Relaxed point defects in Ga3AlP4 (I-42m)

Each is one defect in a periodic cell, named by the atoms that it adds and removes. Nearby atoms may have rearranged, and its site needn't be the most stable one. Unless it was free, the lattice is the bulk crystal's, which may come from another functional.

Co in place of one Al atom (Al5CoGa18P24, charge +2), relaxed in r2SCAN:
48
Lattice="2.7296 -8.1887 -5.459 2.7296 8.1887 -5.459 8.1887 -2.7296 5.459" pbc="T T T"
Ga 5.505 -2.715 -8.176
Ga 8.182 -0.046 -8.178
Ga 5.415 2.694 -8.177
P 6.83 -4.115 -6.821
P 9.576 -1.363 -6.815
P 4.087 4.091 -6.837
P 4.238 -1.235 -6.682
P 6.698 1.221 -6.713
Ga 8.218 -2.741 -5.494
Al 5.468 -5.483 -5.45
Ga 2.756 -2.711 -5.409
Co 5.471 0.007 -5.404
Ga 8.149 2.712 -5.44
P 6.728 -1.314 -4.201
P 4.151 1.288 -4.212
P 6.812 -6.833 -4.057
P 4.094 -4.135 -4.072
P 9.567 -4.092 -4.053
P 12.299 -1.385 -4.112
P 9.549 1.36 -4.11
P 6.815 4.098 -4.096
P 4.099 6.825 -4.105
Ga 2.732 -0.023 -2.753
Ga 8.153 0.027 -2.77
Ga 5.475 2.702 -2.767
Ga 8.195 -5.466 -2.721
Ga 5.424 -2.731 -2.743
Ga 10.938 -2.694 -2.712
P 9.6 -6.794 -1.361
P 6.792 -4.117 -1.383
P 4.094 -1.356 -1.371
P 9.514 -1.373 -1.38
P 1.388 1.368 -1.39
P 6.805 1.359 -1.353
P 9.559 4.095 -1.368
Al 8.217 -8.168 -0.004
Al 2.728 -2.738 -0.015
Al 8.153 -2.742 -0.003
Ga 0.023 -0.006 -0.028
Ga 5.444 -0.007 0.014
Ga 10.893 0.01 -0.049
Al 8.196 2.734 -0.013
P 9.545 -4.094 1.355
P 6.821 -1.357 1.364
P 9.565 1.376 1.393
Ga 8.171 -5.455 2.716
Ga 5.476 -2.734 2.72
Ga 8.196 -0.001 2.725

Co in place of one Al atom (Al5CoGa18P24, charge -2, atomic moments summing to 1.8 μB), relaxed in r2SCAN:
48
Lattice="2.7296 -8.1887 -5.459 2.7296 8.1887 -5.459 8.1887 -2.7296 5.459" pbc="T T T"
Ga 5.461 0.001 -10.894
Ga 5.406 -2.726 -8.166
Ga 8.151 0.052 -8.137
Ga 5.523 2.701 -8.138
P 6.811 -4.081 -6.823
P 4.094 -1.368 -6.802
P 9.528 -1.375 -6.812
P 4.107 4.084 -6.809
P 6.782 1.321 -6.721
Al 5.458 -5.441 -5.452
Co 5.419 -0.041 -5.546
Ga 8.118 -2.688 -5.407
Al 10.902 -0.023 -5.439
Ga 2.791 2.672 -5.409
P 6.745 -1.254 -4.167
P 4.209 1.286 -4.163
P 6.825 -6.832 -4.1
P 4.087 -4.083 -4.095
P 9.54 -4.092 -4.119
P 12.286 -1.365 -4.065
P 9.549 1.363 -4.087
P 6.828 4.081 -4.098
P 4.093 6.82 -4.069
Ga 5.517 -2.687 -2.785
Ga 8.168 -0.055 -2.754
Ga 2.783 0.052 -2.773
Ga 5.41 2.707 -2.754
Ga 8.187 -5.45 -2.734
Ga 10.927 -2.778 -2.705
Ga 8.169 5.458 -2.724
P 9.52 -6.856 -1.366
P 6.845 -4.069 -1.363
P 4.095 -1.377 -1.385
P 9.585 -1.363 -1.361
P 1.369 1.36 -1.356
P 6.826 1.361 -1.382
P 9.558 4.09 -1.359
Ga 5.459 -5.47 -0.042
Ga 10.92 -5.462 -0.041
Al 2.735 -2.722 0.012
Al 8.222 -2.725 -0.002
Ga 5.455 -0.004 -0.023
Al 8.177 2.716 -0.002
P 9.556 1.341 1.34
P 9.575 -4.1 1.366
P 6.823 -1.372 1.36
Ga 8.207 -5.471 2.732
Ga 8.192 -0.002 2.73

Co in place of one Al atom (Al5CoGa18P24, charge -4), loosely relaxed in r2SCAN:
48
Lattice="2.7296 -8.1887 -5.459 2.7296 8.1887 -5.459 8.1887 -2.7296 5.459" pbc="T T T"
Ga 5.455 0.014 -10.896
Ga 5.371 -2.666 -8.119
Ga 8.124 0.068 -8.12
Ga 5.542 2.681 -8.128
P 6.807 -4.078 -6.833
P 9.531 -1.377 -6.811
P 4.097 4.071 -6.8
P 4.243 -1.21 -6.691
P 6.698 1.24 -6.688
Al 5.454 -5.429 -5.467
Ga 2.815 -2.658 -5.532
Co 5.472 0.009 -5.467
Ga 8.149 2.663 -5.535
Ga 8.105 -2.695 -5.382
Al 10.912 -0.018 -5.449
Ga 2.78 2.652 -5.372
P 6.698 -1.23 -4.231
P 4.241 1.237 -4.229
P 6.814 -6.829 -4.112
P 4.1 -4.08 -4.1
P 9.553 -4.1 -4.104
P 12.273 -1.365 -4.066
P 9.542 1.346 -4.094
P 6.821 4.073 -4.11
P 4.088 6.82 -4.08
Ga 5.534 -2.667 -2.809
Ga 8.142 -0.097 -2.776
Ga 2.803 0.076 -2.799
Ga 5.378 2.68 -2.787
Ga 8.192 -5.466 -2.739
Ga 10.972 -2.811 -2.653
Ga 10.939 2.701 -2.735
Ga 8.158 5.448 -2.729
P 9.543 -6.834 -1.356
P 6.836 -4.1 -1.371
P 4.095 -1.372 -1.387
P 1.358 1.369 -1.366
P 6.829 1.36 -1.401
P 9.553 4.082 -1.359
P 9.571 -1.379 -1.349
Al 8.215 -2.757 -0.01
Al 2.729 -2.721 0.001
Ga 5.455 0.009 -0.031
Al 8.168 2.704 0
P 6.817 -1.382 1.347
P 9.577 -4.1 1.367
P 9.545 1.358 1.362
Ga 8.173 0.002 2.728

Co in place of one Al atom (Al5CoGa18P24, charge -3, atomic moments summing to 1 μB), loosely relaxed in r2SCAN:
48
Lattice="2.7296 -8.1887 -5.459 2.7296 8.1887 -5.459 8.1887 -2.7296 5.459" pbc="T T T"
Ga 5.462 -0.001 -10.907
Ga 5.399 -2.692 -8.132
Ga 8.135 0.052 -8.139
Ga 5.53 2.682 -8.14
P 6.82 -4.094 -6.827
P 9.537 -1.374 -6.814
P 4.108 4.071 -6.8
P 4.185 -1.283 -6.718
P 6.742 1.274 -6.712
Al 5.456 -5.443 -5.458
Ga 2.786 -2.699 -5.502
Co 5.463 -0.008 -5.528
Ga 8.173 2.673 -5.512
Ga 8.112 -2.685 -5.4
Al 10.917 -0.021 -5.447
Ga 2.793 2.648 -5.395
Al 5.466 5.454 -5.443
P 6.69 -1.236 -4.202
P 4.241 1.219 -4.203
P 6.818 -6.836 -4.101
P 4.105 -4.092 -4.084
P 9.553 -4.093 -4.101
P 12.287 -1.376 -4.074
P 9.553 1.341 -4.086
P 6.826 4.06 -4.099
P 4.09 6.815 -4.08
Ga 5.525 -2.682 -2.781
Ga 8.146 -0.087 -2.769
Ga 2.8 0.044 -2.777
Ga 5.393 2.669 -2.773
Ga 8.196 -5.469 -2.733
Ga 10.966 -2.795 -2.674
Ga 10.939 2.7 -2.726
Ga 8.162 5.44 -2.726
P 9.551 -6.844 -1.359
P 6.842 -4.102 -1.364
P 4.099 -1.384 -1.365
P 9.569 -1.382 -1.354
P 1.37 1.356 -1.364
P 6.829 1.351 -1.38
P 9.554 4.076 -1.358
Al 8.217 -2.758 -0.002
Ga 5.46 -0.005 -0.011
Al 8.177 2.701 0.004
P 9.575 -4.11 1.373
P 6.823 -1.39 1.359
P 9.563 1.343 1.364
Ga 8.187 -0.011 2.73

Co in place of one Al atom (Al5CoGa18P24, charge -1, atomic moments summing to 2.5 μB), loosely relaxed in r2SCAN:
48
Lattice="2.7296 -8.1887 -5.459 2.7296 8.1887 -5.459 8.1887 -2.7296 5.459" pbc="T T T"
Ga 5.441 -2.708 -8.161
Ga 8.16 0.014 -8.164
Ga 5.479 2.704 -8.169
P 6.823 -4.098 -6.826
P 9.551 -1.366 -6.822
P 4.151 -1.312 -6.761
P 6.768 1.308 -6.767
P 4.094 4.085 -6.825
Al 5.46 -5.454 -5.455
Ga 2.757 -2.711 -5.473
Co 5.462 -0.001 -5.451
Al 10.921 -0.004 -5.453
Ga 8.166 2.706 -5.485
Al 5.458 5.453 -5.46
Ga 8.167 -2.713 -5.444
Ga 2.745 2.707 -5.446
P 4.141 1.316 -4.15
P 6.817 -6.832 -4.091
P 4.095 -4.099 -4.089
P 9.556 -4.092 -4.091
P 12.287 -1.373 -4.097
P 6.774 -1.318 -4.147
P 9.548 1.362 -4.102
P 6.823 4.084 -4.1
P 4.094 6.816 -4.096
Ga 5.481 -2.711 -2.753
Ga 2.754 0.02 -2.753
Ga 8.169 -0.026 -2.752
Ga 5.435 2.708 -2.752
Ga 8.193 -5.464 -2.733
Ga 10.943 -2.751 -2.703
Ga 10.919 2.72 -2.735
Ga 8.179 5.454 -2.733
P 9.561 -6.825 -1.361
P 6.823 -4.101 -1.371
P 4.091 -1.372 -1.37
P 9.55 -1.372 -1.367
P 1.371 1.365 -1.369
P 6.82 1.359 -1.368
P 9.551 4.088 -1.366
Al 8.193 -2.742 -0.001
Ga 0.006 -0.005 -0.003
Ga 5.451 -0.004 -0.007
Al 8.182 2.722 -0.001
P 9.559 -4.101 1.365
P 6.82 -1.372 1.357
P 9.557 1.364 1.368
Ga 8.188 -0.002 2.726

Co in place of one Al atom (Al5CoGa18P24, charge +1, atomic moments summing to 0.9 μB), loosely relaxed in r2SCAN:
48
Lattice="2.7296 -8.1887 -5.459 2.7296 8.1887 -5.459 8.1887 -2.7296 5.459" pbc="T T T"
Ga 5.474 -2.731 -8.157
Ga 8.173 -0.024 -8.132
Ga 5.446 2.688 -8.141
P 6.825 -4.135 -6.827
P 9.572 -1.377 -6.802
P 4.099 4.097 -6.817
P 4.168 -1.322 -6.686
P 6.761 1.288 -6.66
Al 5.463 -5.495 -5.452
Ga 8.189 -2.744 -5.49
Co 5.458 -0.014 -5.469
Ga 2.73 -2.762 -5.448
Al 10.934 -0.009 -5.435
Al 5.463 5.457 -5.444
P 6.735 -1.285 -4.2
P 4.187 1.282 -4.21
P 6.807 -6.847 -4.059
P 4.092 -4.144 -4.074
P 9.55 -4.105 -4.065
P 12.308 -1.394 -4.08
P 9.562 1.377 -4.101
P 6.837 4.102 -4.086
P 4.098 6.823 -4.067
Ga 5.439 -2.719 -2.768
Ga 2.76 -0.03 -2.778
Ga 8.159 0.02 -2.776
Ga 5.477 2.694 -2.775
Ga 8.192 -5.483 -2.72
Ga 10.94 -2.744 -2.702
P 9.567 -6.846 -1.358
P 6.822 -4.089 -1.394
P 4.094 -1.373 -1.369
P 9.534 -1.373 -1.391
P 1.393 1.344 -1.395
P 6.811 1.355 -1.351
P 9.565 4.088 -1.353
Ga 5.46 -5.442 -0.001
Al 8.179 -2.735 -0.01
Ga 0.029 -0.015 -0.006
Ga 5.446 -0.015 0.009
Ga 10.918 -0.011 -0.039
Al 8.194 2.722 -0.005
P 9.555 -4.111 1.343
P 6.825 -1.37 1.36
P 9.566 1.355 1.386
Ga 8.19 -5.454 2.728
Ga 5.481 -2.737 2.734
Ga 8.195 -0.018 2.727

Li in place of one Ga atom (Al6Ga17LiP24, charge -2), loosely relaxed in r2SCAN:
48
Lattice="2.7296 -8.1887 -5.459 2.7296 8.1887 -5.459 8.1887 -2.7296 5.459" pbc="T T T"
Ga 5.454 -2.713 -8.194
Li 5.464 2.737 -8.173
Ga 8.153 0.015 -8.148
P 6.828 -4.099 -6.839
P 9.556 -1.368 -6.842
P 4.094 -1.342 -6.833
P 6.834 1.368 -6.817
P 4.098 4.096 -6.814
Ga 2.781 -2.739 -5.451
Ga 8.189 -2.726 -5.468
Al 5.508 0.018 -5.482
Ga 8.19 2.671 -5.469
Ga 2.747 2.774 -5.477
Al 5.414 5.447 -5.472
Al 5.441 -5.418 -5.442
Ga 13.593 -2.714 -5.439
Al 10.934 -0.046 -5.437
P 6.808 -6.832 -4.098
P 4.097 -4.094 -4.103
P 9.539 -4.105 -4.096
P 6.834 -1.365 -4.087
P 12.287 -1.355 -4.095
P 4.098 1.364 -4.109
P 9.584 1.362 -4.083
P 6.83 4.087 -4.119
P 4.09 6.84 -4.097
Ga 5.449 -2.758 -2.77
Ga 10.94 -2.703 -2.78
Ga 8.179 -5.473 -2.729
Ga 2.73 0.004 -2.733
Ga 8.214 -0.004 -2.735
Ga 5.465 2.734 -2.748
Ga 10.947 2.703 -2.683
Ga 8.177 5.445 -2.734
P 9.546 -6.825 -1.35
P 6.82 -4.104 -1.361
P 4.093 -1.377 -1.369
P 9.564 -1.37 -1.358
P 1.363 1.361 -1.355
P 6.825 1.359 -1.371
P 9.544 4.088 -1.378
Al 8.199 -2.743 -0.004
Ga 5.445 -0.004 -0.004
Al 8.184 2.731 0
P 9.558 -4.107 1.365
P 6.823 -1.372 1.358
P 9.535 1.36 1.374
Ga 8.178 0 2.747

Li in place of one Ga atom (Al6Ga17LiP24), relaxed in r2SCAN:
48
Lattice="2.7296 -8.1887 -5.459 2.7296 8.1887 -5.459 8.1887 -2.7296 5.459" pbc="T T T"
Ga 5.463 -2.705 -8.187
P 6.835 -4.085 -6.827
P 9.554 -1.351 -6.827
P 4.09 -1.34 -6.819
P 6.867 1.349 -6.742
P 4.081 4.124 -6.742
Ga 2.788 -2.735 -5.451
Ga 8.194 -2.716 -5.473
Ga 13.604 -2.698 -5.457
Al 5.477 0.008 -5.452
Al 10.95 -0.031 -5.452
Al 5.442 -5.399 -5.443
Ga 2.739 2.754 -5.449
Al 5.454 5.473 -5.445
P 6.822 -6.809 -4.092
P 4.098 -4.084 -4.061
P 9.544 -4.096 -4.09
P 6.852 -1.365 -4.07
P 12.291 -1.354 -4.069
P 4.094 1.371 -4.072
P 9.594 1.36 -4.07
P 6.844 4.099 -4.086
P 4.077 6.859 -4.085
Ga 5.455 -2.735 -2.76
Ga 10.933 -2.703 -2.782
Ga 5.434 -8.147 -2.737
Li 2.737 -5.451 -2.742
Ga 8.191 -5.458 -2.728
Ga 2.736 0.01 -2.706
Ga 8.217 0.006 -2.728
Ga 5.474 2.74 -2.735
P 6.834 1.367 -1.36
P 9.564 4.096 -1.366
P 9.56 -6.81 -1.34
P 6.837 -4.089 -1.346
P 4.106 -1.362 -1.343
P 9.574 -1.36 -1.346
P 1.364 1.379 -1.338
Ga 5.485 -5.468 0.006
Al 8.21 -2.728 0.002
Ga 5.462 0.01 -0.002
Al 8.194 2.737 -0.005
P 9.578 -4.093 1.382
P 6.835 -1.352 1.372
P 9.543 1.381 1.39
Ga 8.24 -5.479 2.736
Ga 5.47 -2.723 2.716
Ga 8.193 0.012 2.746

Li in place of one Ga atom (Al6Ga17LiP24, charge -1, atomic moments summing to 0.6 μB), loosely relaxed in r2SCAN:
48
Lattice="2.7296 -8.1887 -5.459 2.7296 8.1887 -5.459 8.1887 -2.7296 5.459" pbc="T T T"
Ga 5.453 -2.715 -8.195
Ga 8.158 0.024 -8.189
P 6.827 -4.095 -6.84
P 9.549 -1.363 -6.837
P 4.087 -1.349 -6.833
P 6.85 1.348 -6.775
P 4.085 4.105 -6.777
Al 5.438 -5.414 -5.452
Ga 2.78 -2.745 -5.456
Ga 8.186 -2.728 -5.473
Ga 13.597 -2.711 -5.455
Al 5.478 0.004 -5.467
Al 10.94 -0.041 -5.45
Ga 8.201 2.701 -5.464
Ga 2.734 2.755 -5.463
Al 5.438 5.457 -5.46
P 6.813 -6.823 -4.106
P 4.096 -4.097 -4.09
P 9.537 -4.106 -4.099
P 6.841 -1.367 -4.085
P 12.285 -1.362 -4.089
P 4.088 1.36 -4.094
P 9.581 1.354 -4.085
P 6.832 4.088 -4.103
P 4.08 6.842 -4.099
Ga 5.449 -2.752 -2.773
Ga 10.931 -2.71 -2.785
Li 2.734 -5.456 -2.735
Ga 8.181 -5.471 -2.734
Ga 2.726 0 -2.722
Ga 8.21 -0.004 -2.732
Ga 5.461 2.73 -2.744
Ga 10.954 2.701 -2.717
P 9.549 -6.823 -1.353
P 6.827 -4.1 -1.362
P 4.098 -1.376 -1.365
P 9.565 -1.373 -1.358
P 1.359 1.366 -1.355
P 6.824 1.358 -1.372
P 9.551 4.084 -1.376
Al 8.2 -2.74 -0.004
Ga 5.45 -0.003 -0.009
Al 8.183 2.727 -0.006
P 9.566 -4.107 1.365
P 6.824 -1.368 1.358
P 9.535 1.365 1.376
Ga 5.456 -2.737 2.717
Ga 8.18 0.001 2.74

Ni in place of one Al atom (Al5Ga18NiP24, charge -1, atomic moments summing to 1.6 μB), loosely relaxed in r2SCAN:
48
Lattice="2.7296 -8.1887 -5.459 2.7296 8.1887 -5.459 8.1887 -2.7296 5.459" pbc="T T T"
Ga 5.43 -2.727 -8.156
Ga 8.153 0.02 -8.126
Ga 5.488 2.696 -8.131
P 6.825 -4.108 -6.827
P 4.099 -1.371 -6.757
P 9.553 -1.371 -6.805
P 4.102 4.096 -6.808
P 6.795 1.334 -6.697
Ni 5.431 -0.027 -5.55
Al 5.456 -5.463 -5.459
Ga 8.144 -2.701 -5.443
Al 10.919 -0.013 -5.434
Ga 2.767 2.692 -5.446
Al 5.462 5.467 -5.442
P 6.74 -1.26 -4.182
P 4.202 1.289 -4.184
P 6.803 -6.837 -4.083
P 4.09 -4.115 -4.084
P 9.539 -4.095 -4.097
P 12.298 -1.378 -4.073
P 9.56 1.38 -4.095
P 6.837 4.1 -4.091
P 4.091 6.823 -4.068
Ga 5.472 -2.684 -2.783
Ga 2.779 0.019 -2.782
Ga 8.161 -0.014 -2.77
Ga 5.444 2.704 -2.768
Ga 8.184 -5.469 -2.734
Ga 10.932 -2.766 -2.7
Ga 8.19 5.463 -2.722
P 9.539 -6.85 -1.365
P 6.831 -4.07 -1.394
P 4.089 -1.366 -1.368
P 9.556 -1.358 -1.379
P 1.379 1.354 -1.383
P 6.821 1.365 -1.367
P 9.557 4.092 -1.355
Ga 10.907 -5.483 -0.011
Ga 5.47 -5.44 -0.025
Al 8.2 -2.728 -0.016
Ga 0.016 -0.004 0.007
Ga 5.448 0.002 -0.007
Al 8.185 2.72 0.001
P 6.82 -1.372 1.349
P 9.556 -4.097 1.357
P 9.559 1.347 1.364
Ga 8.201 -5.459 2.735
Ga 8.185 -0.012 2.723

Ni in place of one Al atom (Al5Ga18NiP24, charge +1, atomic moments summing to 1.5 μB), loosely relaxed in r2SCAN:
48
Lattice="2.7296 -8.1887 -5.459 2.7296 8.1887 -5.459 8.1887 -2.7296 5.459" pbc="T T T"
Ga 5.468 -2.712 -8.175
Ga 8.162 -0.004 -8.178
Ga 5.457 2.703 -8.182
P 6.818 -4.107 -6.827
P 9.556 -1.355 -6.821
P 4.094 4.085 -6.828
P 4.183 -1.285 -6.732
P 6.74 1.279 -6.74
Al 5.463 -5.471 -5.455
Ga 2.762 -2.708 -5.462
Ga 8.175 -2.714 -5.49
Ga 8.155 2.71 -5.475
Al 5.455 5.447 -5.456
Ni 5.469 0.001 -5.432
P 6.815 -6.834 -4.075
P 4.093 -4.113 -4.085
P 9.552 -4.083 -4.078
P 12.292 -1.373 -4.1
P 6.747 -1.31 -4.138
P 4.153 1.291 -4.146
P 9.548 1.364 -4.105
P 6.822 4.086 -4.092
P 4.089 6.824 -4.094
Ga 8.166 0.009 -2.756
Ga 5.463 2.703 -2.756
Ga 8.189 -5.461 -2.735
Ga 5.446 -2.724 -2.747
Ga 10.943 -2.728 -2.719
Ga 2.745 -0.011 -2.747
P 9.579 -6.807 -1.366
P 6.812 -4.106 -1.372
P 4.089 -1.373 -1.356
P 9.538 -1.382 -1.37
P 1.377 1.366 -1.378
P 9.56 4.094 -1.363
P 6.815 1.36 -1.349
Al 8.203 -8.176 -0.006
Al 8.173 -2.742 0.005
Ga 0.014 -0.002 -0.015
Ga 5.449 -0.01 0.003
Ga 10.93 -0.021 -0.03
Al 8.194 2.73 -0.014
P 9.56 -4.105 1.359
P 6.816 -1.364 1.368
P 9.568 1.363 1.379
Ga 8.182 -5.46 2.715
Ga 5.461 -2.738 2.724
Ga 8.193 -0.003 2.722

Ni in place of one Al atom (Al5Ga18NiP24, charge +3), relaxed in r2SCAN:
48
Lattice="2.7296 -8.1887 -5.459 2.7296 8.1887 -5.459 8.1887 -2.7296 5.459" pbc="T T T"
Ga 5.513 -2.726 -8.182
Ga 8.182 -0.051 -8.18
Ga 5.41 2.699 -8.183
P 6.834 -4.114 -6.806
P 9.573 -1.366 -6.808
P 4.085 4.094 -6.838
P 4.242 -1.253 -6.699
P 6.7 1.232 -6.73
Ga 8.227 -2.75 -5.485
Al 5.468 -5.489 -5.449
Ga 2.76 -2.708 -5.407
Ni 5.477 0.011 -5.388
Ga 8.146 2.713 -5.436
P 6.743 -1.346 -4.19
P 4.133 1.319 -4.204
P 4.097 -4.135 -4.069
P 12.303 -1.388 -4.112
P 9.544 1.355 -4.107
P 6.812 4.101 -4.095
P 4.099 6.826 -4.105
P 6.815 -6.838 -4.05
P 9.577 -4.098 -4.043
Ga 2.728 -0.016 -2.76
Ga 8.146 0.026 -2.773
Ga 5.467 2.708 -2.769
Ga 8.198 -5.467 -2.723
Ga 5.426 -2.735 -2.741
Ga 10.942 -2.69 -2.712
P 9.603 -6.795 -1.359
P 6.793 -4.124 -1.377
P 9.515 -1.373 -1.377
P 4.098 -1.346 -1.376
P 1.386 1.368 -1.387
P 6.801 1.361 -1.355
P 9.557 4.094 -1.371
Ga 10.884 0.02 -0.053
Al 8.216 -8.169 -0.005
Al 2.728 -2.733 -0.026
Al 8.15 -2.738 -0.004
Ga 0.02 -0.01 -0.035
Ga 5.446 -0.005 0.01
Al 8.196 2.734 -0.02
P 9.548 -4.092 1.354
P 6.818 -1.357 1.368
P 9.563 1.376 1.395
Ga 8.167 -5.45 2.709
Ga 5.475 -2.73 2.718
Ga 8.195 0 2.723

Ni in place of one Al atom (Al5Ga18NiP24, charge -3), relaxed in r2SCAN:
48
Lattice="2.7296 -8.1887 -5.459 2.7296 8.1887 -5.459 8.1887 -2.7296 5.459" pbc="T T T"
Ga 5.457 0.008 -10.905
Ga 5.391 -2.679 -8.127
Ga 8.129 0.056 -8.131
Ga 5.532 2.686 -8.136
P 6.818 -4.085 -6.828
P 9.536 -1.37 -6.815
P 4.099 4.076 -6.809
P 4.206 -1.251 -6.717
P 6.722 1.263 -6.714
Al 5.457 -5.437 -5.461
Ga 2.798 -2.675 -5.516
Ni 5.464 0.003 -5.463
Ga 8.154 2.672 -5.527
Ga 8.125 -2.695 -5.396
Al 10.917 -0.016 -5.449
Ga 2.772 2.67 -5.393
P 6.725 -1.261 -4.203
P 4.201 1.263 -4.204
P 6.814 -6.832 -4.101
P 4.099 -4.085 -4.095
P 9.555 -4.096 -4.104
P 12.282 -1.368 -4.072
P 9.544 1.35 -4.097
P 6.821 4.073 -4.112
P 4.088 6.821 -4.084
Ga 5.524 -2.677 -2.793
Ga 8.149 -0.082 -2.773
Ga 2.789 0.062 -2.788
Ga 5.386 2.685 -2.783
Ga 8.193 -5.463 -2.737
Ga 10.964 -2.797 -2.668
Ga 10.933 2.708 -2.735
Ga 8.161 5.45 -2.732
P 9.55 -6.83 -1.355
P 6.831 -4.097 -1.369
P 4.094 -1.369 -1.382
P 9.566 -1.374 -1.356
P 1.364 1.366 -1.366
P 6.823 1.358 -1.393
P 9.551 4.085 -1.363
Al 2.729 -2.724 0
Al 8.208 -2.747 -0.007
Ga 5.452 0.004 -0.021
Al 8.172 2.707 -0.002
P 9.57 -4.1 1.365
P 6.817 -1.377 1.354
P 9.553 1.361 1.363
Ga 8.181 0.002 2.728

Ni in place of one Al atom (Al5Ga18NiP24, charge -2, atomic moments summing to 0.8 μB), loosely relaxed in r2SCAN:
48
Lattice="2.7296 -8.1887 -5.459 2.7296 8.1887 -5.459 8.1887 -2.7296 5.459" pbc="T T T"
Ga 8.145 0.041 -8.153
Ga 5.517 2.693 -8.158
Ga 5.414 -2.705 -8.148
P 6.825 -4.097 -6.829
P 9.541 -1.367 -6.819
P 4.107 4.068 -6.808
P 4.16 -1.309 -6.747
P 6.762 1.299 -6.743
Al 5.461 -5.449 -5.459
Ga 2.772 -2.705 -5.495
Ni 5.468 -0.017 -5.508
Ga 8.173 2.685 -5.505
Ga 8.126 -2.683 -5.422
Al 10.921 -0.017 -5.449
Ga 2.795 2.651 -5.416
Al 5.457 5.447 -5.441
P 6.717 -1.264 -4.152
P 4.22 1.236 -4.161
P 6.818 -6.835 -4.098
P 4.103 -4.093 -4.091
P 9.545 -4.09 -4.1
P 12.291 -1.378 -4.082
P 9.554 1.349 -4.091
P 6.827 4.064 -4.099
P 4.089 6.816 -4.082
Ga 5.499 -2.696 -2.759
Ga 8.16 -0.053 -2.753
Ga 2.784 0.021 -2.762
Ga 5.423 2.681 -2.756
Ga 8.193 -5.469 -2.732
Ga 10.954 -2.783 -2.691
Ga 10.932 2.706 -2.724
Ga 8.167 5.442 -2.726
P 9.557 -6.838 -1.36
P 6.833 -4.101 -1.367
P 4.091 -1.385 -1.352
P 9.563 -1.382 -1.357
P 1.378 1.353 -1.368
P 6.827 1.351 -1.362
P 9.553 4.079 -1.359
Al 8.205 -2.753 0.002
Ga 0.007 -0.005 0.004
Ga 5.457 -0.011 -0.002
Al 8.183 2.708 0.006
P 9.568 -4.11 1.371
P 6.822 -1.385 1.365
P 9.57 1.338 1.362
Ga 8.192 -0.012 2.731

Ni in place of one Al atom (Al5Ga18NiP24, atomic moments summing to 2.2 μB), relaxed in r2SCAN:
48
Lattice="2.7296 -8.1887 -5.459 2.7296 8.1887 -5.459 8.1887 -2.7296 5.459" pbc="T T T"
Ga 5.466 -2.709 -8.161
Ga 8.163 -0.003 -8.165
Ga 5.46 2.701 -8.17
P 6.826 -4.109 -6.824
P 9.561 -1.363 -6.823
P 6.754 1.292 -6.755
P 4.09 4.088 -6.832
P 4.168 -1.297 -6.747
Al 5.463 -5.467 -5.452
Ga 2.756 -2.712 -5.455
Ga 8.184 -2.722 -5.468
Ga 2.734 2.717 -5.469
Ga 8.161 2.71 -5.469
Al 5.456 5.453 -5.465
Ni 5.466 -0.001 -5.434
P 6.772 -1.329 -4.154
P 4.135 1.315 -4.159
P 6.816 -6.835 -4.078
P 4.094 -4.112 -4.085
P 9.557 -4.091 -4.081
P 12.291 -1.375 -4.101
P 9.549 1.361 -4.104
P 6.819 4.09 -4.101
P 4.096 6.82 -4.097
Ga 5.458 -2.719 -2.751
Ga 2.745 0.004 -2.753
Ga 8.164 -0.005 -2.755
Ga 5.452 2.705 -2.757
Ga 8.191 -5.464 -2.729
Ga 10.941 -2.732 -2.708
P 9.573 -6.815 -1.364
P 6.812 -4.105 -1.375
P 4.09 -1.367 -1.371
P 9.538 -1.373 -1.371
P 1.375 1.365 -1.375
P 6.816 1.36 -1.36
P 9.555 4.092 -1.365
Al 8.201 -8.183 0.001
Al 8.178 -2.74 0
Ga 0.011 -0.005 -0.008
Ga 5.448 -0.006 -0.002
Al 8.19 2.727 -0.004
P 9.554 -4.1 1.359
P 6.818 -1.365 1.36
P 9.564 1.37 1.378
Ga 8.183 -5.461 2.721
Ga 5.459 -2.736 2.723
Ga 8.192 -0.002 2.724

Ni in place of one Al atom (Al5Ga18NiP24, charge +2, atomic moments summing to 0.8 μB), relaxed in r2SCAN:
48
Lattice="2.7296 -8.1887 -5.459 2.7296 8.1887 -5.459 8.1887 -2.7296 5.459" pbc="T T T"
Ga 5.482 -2.726 -8.168
Ga 5.429 2.696 -8.155
Ga 8.174 -0.031 -8.142
P 6.823 -4.121 -6.818
P 9.569 -1.372 -6.797
P 4.092 4.107 -6.826
P 4.185 -1.302 -6.694
P 6.745 1.281 -6.681
Al 5.463 -5.496 -5.454
Ga 8.202 -2.75 -5.487
Ga 8.169 2.743 -5.462
Ga 2.74 -2.744 -5.443
Ni 5.457 -0.001 -5.435
P 6.754 -1.308 -4.192
P 4.15 1.319 -4.206
P 6.805 -6.841 -4.051
P 4.095 -4.14 -4.072
P 9.559 -4.106 -4.059
P 12.306 -1.391 -4.084
P 9.554 1.378 -4.107
P 6.828 4.111 -4.091
P 4.096 6.832 -4.075
Ga 5.432 -2.718 -2.768
Ga 2.741 -0.018 -2.784
Ga 8.156 0.028 -2.781
Ga 5.468 2.707 -2.781
Ga 8.191 -5.477 -2.723
Ga 10.937 -2.729 -2.708
P 9.577 -6.827 -1.356
P 6.812 -4.094 -1.39
P 4.092 -1.352 -1.381
P 9.53 -1.367 -1.388
P 1.384 1.358 -1.397
P 6.802 1.363 -1.36
P 9.563 4.1 -1.36
Al 8.207 -8.186 0.015
Al 2.732 -2.723 -0.003
Al 8.166 -2.726 -0.014
Ga 0.027 -0.008 -0.014
Ga 5.442 -0.004 0.004
Ga 10.899 0.013 -0.05
Al 8.194 2.729 -0.021
P 9.55 -4.101 1.337
P 6.816 -1.358 1.359
P 9.561 1.371 1.388
Ga 8.178 -5.444 2.714
Ga 5.477 -2.728 2.726
Ga 8.191 -0.007 2.718
